Relaxed structures: KRb3Cl4F4

Shear strain was applied to KRb3Cl4F4 between [001] and [100]. The strain is the decrease of the right angle between them, in hundredths of a radian. Indices refer to the conventional cell of the ordered crystal (Amm2). On the tetragonal axes of the simpler crystal in which K and Rb aren't told apart, [001] is of the type <001> and [100] is of the type <110>. Only the atoms relaxed in the strained cells.

KRb3Cl4F4 (Amm2), relaxed in vdW-DF-C09 (SIESTA):
{"group": "Amm2", "cell": {"a": 5.515, "b": 5.516, "c": 18.474}, "sites": [["Cl", "2a", 0, 0, 0.4421], ["Cl", "2a", 0, 0, 0.5581], ["Cl", "2b", 0.5, 0, 0.0591], ["Cl", "2b", 0.5, 0, 0.943], ["F", "2a", 0, 0, 0.3103], ["F", "2a", 0, 0, 0.6839], ["F", "2b", 0.5, 0, 0.1857], ["F", "2b", 0.5, 0, 0.814], ["K", "2a", 0, 0, 0.17], ["Rb", "2a", 0, 0, 0.8338], ["Rb", "2b", 0.5, 0, 0.3344], ["Rb", "2b", 0.5, 0, 0.6656]]}

KRb3Cl4F4 (Amm2), +1.8% shear strain between [001] and [100], relaxed in HSE06 (our DFT code):
{"group": "Cm", "cell": {"a": 19.051, "b": 5.62, "c": 5.621, "beta": 91.03}, "sites": [["Cl", "2a", 0.0522, 0, 0.497], ["Cl", "2a", 0.0522, 0.5, 0.9978], ["Cl", "2a", 0.4452, 0.5, 0.501], ["Cl", "2a", 0.4454, 0, 0.002], ["F", "2a", 0.1836, 0, 0.4966], ["F", "2a", 0.188, 0.5, 0.9972], ["F", "2a", 0.3177, 0.5, 0.5045], ["F", "2a", 0.3193, 0, 0.0036], ["K", "2a", 0.3239, 0.5, 0.0033], ["Rb", "2a", 0.1712, 0.5, 0.497], ["Rb", "2a", 0.1716, 0, 0.9967], ["Rb", "2a", 0.3296, 0, 0.5034]]}

KRb3Cl4F4 (Amm2), +1.8% shear strain between [001] and [100], relaxed in PBEsol (our DFT code):
{"group": "Cm", "cell": {"a": 18.394, "b": 5.56, "c": 5.561, "beta": 91.03}, "sites": [["Cl", "2a", 0.0561, 0, 0.4969], ["Cl", "2a", 0.0569, 0.5, 0.998], ["Cl", "2a", 0.4419, 0.5, 0.5006], ["Cl", "2a", 0.4428, 0, 0.0018], ["F", "2a", 0.1849, 0, 0.4973], ["F", "2a", 0.1885, 0.5, 0.998], ["F", "2a", 0.3157, 0.5, 0.5041], ["F", "2a", 0.3174, 0, 0.0027], ["K", "2a", 0.3285, 0.5, 0.0028], ["Rb", "2a", 0.1665, 0.5, 0.4978], ["Rb", "2a", 0.167, 0, 0.9973], ["Rb", "2a", 0.3339, 0, 0.5026]]}

KRb3Cl4F4 (Amm2), +1.8% shear strain between [001] and [100], relaxed in r2SCAN (our DFT code):
{"group": "Cm", "cell": {"a": 18.674, "b": 5.562, "c": 5.563, "beta": 91.03}, "sites": [["Cl", "2a", 0.0547, 0, 0.4967], ["Cl", "2a", 0.0554, 0.5, 0.9977], ["Cl", "2a", 0.4427, 0.5, 0.5008], ["Cl", "2a", 0.4436, 0, 0.0018], ["F", "2a", 0.1849, 0, 0.4974], ["F", "2a", 0.1892, 0.5, 0.9982], ["F", "2a", 0.3157, 0.5, 0.504], ["F", "2a", 0.3176, 0, 0.0026], ["K", "2a", 0.3275, 0.5, 0.0029], ["Rb", "2a", 0.1678, 0.5, 0.4979], ["Rb", "2a", 0.1685, 0, 0.9974], ["Rb", "2a", 0.3324, 0, 0.5025]]}

KRb3Cl4F4 (Amm2), +1.8% shear strain between [001] and [100], relaxed in vdW-DF-C09 (SIESTA):
{"group": "Cm", "cell": {"a": 18.472, "b": 5.516, "c": 5.516, "beta": 91.03}, "sites": [["Cl", "2a", 0.057, 0, 0.4969], ["Cl", "2a", 0.0579, 0.5, 0.9976], ["Cl", "2a", 0.4409, 0.5, 0.501], ["Cl", "2a", 0.4419, 0, 0.0019], ["F", "2a", 0.1859, 0, 0.4984], ["F", "2a", 0.1897, 0.5, 0.9986], ["F", "2a", 0.3144, 0.5, 0.5031], ["F", "2a", 0.3161, 0, 0.0019], ["K", "2a", 0.3301, 0.5, 0.0022], ["Rb", "2a", 0.1656, 0.5, 0.4982], ["Rb", "2a", 0.1662, 0, 0.998], ["Rb", "2a", 0.3344, 0, 0.502]]}

KRb3Cl4F4 (Amm2), +3.6% shear strain between [001] and [100], relaxed in HSE06 (our DFT code):
{"group": "Cm", "cell": {"a": 19.054, "b": 5.62, "c": 5.622, "beta": 92.06}, "sites": [["Cl", "2a", 0.0521, 0, 0.4939], ["Cl", "2a", 0.0522, 0.5, 0.9956], ["Cl", "2a", 0.4452, 0.5, 0.502], ["Cl", "2a", 0.4455, 0, 0.004], ["F", "2a", 0.1836, 0, 0.4933], ["F", "2a", 0.188, 0.5, 0.9945], ["F", "2a", 0.3177, 0.5, 0.5089], ["F", "2a", 0.3194, 0, 0.0071], ["K", "2a", 0.3239, 0.5, 0.0066], ["Rb", "2a", 0.1713, 0.5, 0.4939], ["Rb", "2a", 0.1717, 0, 0.9934], ["Rb", "2a", 0.3296, 0, 0.5067]]}

KRb3Cl4F4 (Amm2), +3.6% shear strain between [001] and [100], relaxed in PBEsol (our DFT code):
{"group": "Cm", "cell": {"a": 18.396, "b": 5.56, "c": 5.561, "beta": 92.06}, "sites": [["Cl", "2a", 0.056, 0, 0.4938], ["Cl", "2a", 0.0568, 0.5, 0.9959], ["Cl", "2a", 0.4419, 0.5, 0.5013], ["Cl", "2a", 0.4428, 0, 0.0035], ["F", "2a", 0.1848, 0, 0.4946], ["F", "2a", 0.1885, 0.5, 0.9961], ["F", "2a", 0.3157, 0.5, 0.5081], ["F", "2a", 0.3175, 0, 0.0054], ["K", "2a", 0.3285, 0.5, 0.0056], ["Rb", "2a", 0.1665, 0.5, 0.4957], ["Rb", "2a", 0.167, 0, 0.9947], ["Rb", "2a", 0.3338, 0, 0.5052]]}

KRb3Cl4F4 (Amm2), +3.6% shear strain between [001] and [100], relaxed in r2SCAN (our DFT code):
{"group": "Cm", "cell": {"a": 18.676, "b": 5.562, "c": 5.564, "beta": 92.06}, "sites": [["Cl", "2a", 0.0546, 0, 0.4935], ["Cl", "2a", 0.0554, 0.5, 0.9955], ["Cl", "2a", 0.4427, 0.5, 0.5017], ["Cl", "2a", 0.4437, 0, 0.0037], ["F", "2a", 0.1848, 0, 0.4949], ["F", "2a", 0.1892, 0.5, 0.9965], ["F", "2a", 0.3157, 0.5, 0.5079], ["F", "2a", 0.3177, 0, 0.0052], ["K", "2a", 0.3275, 0.5, 0.0057], ["Rb", "2a", 0.1679, 0.5, 0.4958], ["Rb", "2a", 0.1685, 0, 0.9948], ["Rb", "2a", 0.3323, 0, 0.505]]}

KRb3Cl4F4 (Amm2), +3.6% shear strain between [001] and [100], relaxed in vdW-DF-C09 (SIESTA):
{"group": "Cm", "cell": {"a": 18.474, "b": 5.516, "c": 5.517, "beta": 92.06}, "sites": [["Cl", "2a", 0.0568, 0, 0.4935], ["Cl", "2a", 0.0579, 0.5, 0.9951], ["Cl", "2a", 0.4409, 0.5, 0.5021], ["Cl", "2a", 0.442, 0, 0.0039], ["F", "2a", 0.1859, 0, 0.4963], ["F", "2a", 0.1897, 0.5, 0.9972], ["F", "2a", 0.3144, 0.5, 0.5067], ["F", "2a", 0.3162, 0, 0.004], ["K", "2a", 0.33, 0.5, 0.0046], ["Rb", "2a", 0.1656, 0.5, 0.4966], ["Rb", "2a", 0.1662, 0, 0.9958], ["Rb", "2a", 0.3343, 0, 0.5042]]}

KRb3Cl4F4 (Amm2), +5.4% shear strain between [001] and [100], relaxed in HSE06 (our DFT code):
{"group": "Cm", "cell": {"a": 19.057, "b": 5.62, "c": 5.623, "beta": 93.09}, "sites": [["Cl", "2a", 0.0518, 0, 0.4909], ["Cl", "2a", 0.0522, 0.5, 0.9934], ["Cl", "2a", 0.4451, 0.5, 0.5031], ["Cl", "2a", 0.4456, 0, 0.006], ["F", "2a", 0.1834, 0, 0.4899], ["F", "2a", 0.188, 0.5, 0.9918], ["F", "2a", 0.3178, 0.5, 0.5133], ["F", "2a", 0.3195, 0, 0.0106], ["K", "2a", 0.324, 0.5, 0.0098], ["Rb", "2a", 0.1713, 0.5, 0.491], ["Rb", "2a", 0.1717, 0, 0.9901], ["Rb", "2a", 0.3294, 0, 0.5099]]}

KRb3Cl4F4 (Amm2), +5.4% shear strain between [001] and [100], relaxed in PBEsol (our DFT code):
{"group": "Cm", "cell": {"a": 18.4, "b": 5.56, "c": 5.562, "beta": 93.09}, "sites": [["Cl", "2a", 0.0559, 0, 0.4907], ["Cl", "2a", 0.0568, 0.5, 0.9939], ["Cl", "2a", 0.4419, 0.5, 0.5021], ["Cl", "2a", 0.443, 0, 0.0053], ["F", "2a", 0.1847, 0, 0.492], ["F", "2a", 0.1884, 0.5, 0.9941], ["F", "2a", 0.3158, 0.5, 0.5121], ["F", "2a", 0.3177, 0, 0.0081], ["K", "2a", 0.3285, 0.5, 0.0083], ["Rb", "2a", 0.1666, 0.5, 0.4936], ["Rb", "2a", 0.1671, 0, 0.9921], ["Rb", "2a", 0.3337, 0, 0.5077]]}

KRb3Cl4F4 (Amm2), +5.4% shear strain between [001] and [100], relaxed in r2SCAN (our DFT code):
{"group": "Cm", "cell": {"a": 18.68, "b": 5.562, "c": 5.565, "beta": 93.09}, "sites": [["Cl", "2a", 0.0544, 0, 0.4903], ["Cl", "2a", 0.0554, 0.5, 0.9932], ["Cl", "2a", 0.4427, 0.5, 0.5026], ["Cl", "2a", 0.4438, 0, 0.0055], ["F", "2a", 0.1847, 0, 0.4924], ["F", "2a", 0.1892, 0.5, 0.9948], ["F", "2a", 0.3158, 0.5, 0.5118], ["F", "2a", 0.3178, 0, 0.0076], ["K", "2a", 0.3275, 0.5, 0.0084], ["Rb", "2a", 0.1679, 0.5, 0.4938], ["Rb", "2a", 0.1686, 0, 0.9922], ["Rb", "2a", 0.3322, 0, 0.5074]]}

KRb3Cl4F4 (Amm2), +5.4% shear strain between [001] and [100], relaxed in vdW-DF-C09 (SIESTA):
{"group": "Cm", "cell": {"a": 18.478, "b": 5.516, "c": 5.518, "beta": 93.09}, "sites": [["Cl", "2a", 0.0567, 0, 0.4898], ["Cl", "2a", 0.0578, 0.5, 0.9925], ["Cl", "2a", 0.4409, 0.5, 0.5031], ["Cl", "2a", 0.4421, 0, 0.0062], ["F", "2a", 0.1858, 0, 0.4939], ["F", "2a", 0.1896, 0.5, 0.9955], ["F", "2a", 0.3145, 0.5, 0.5105], ["F", "2a", 0.3164, 0, 0.0066], ["K", "2a", 0.33, 0.5, 0.0073], ["Rb", "2a", 0.1656, 0.5, 0.4946], ["Rb", "2a", 0.1663, 0, 0.9932], ["Rb", "2a", 0.3342, 0, 0.5068]]}
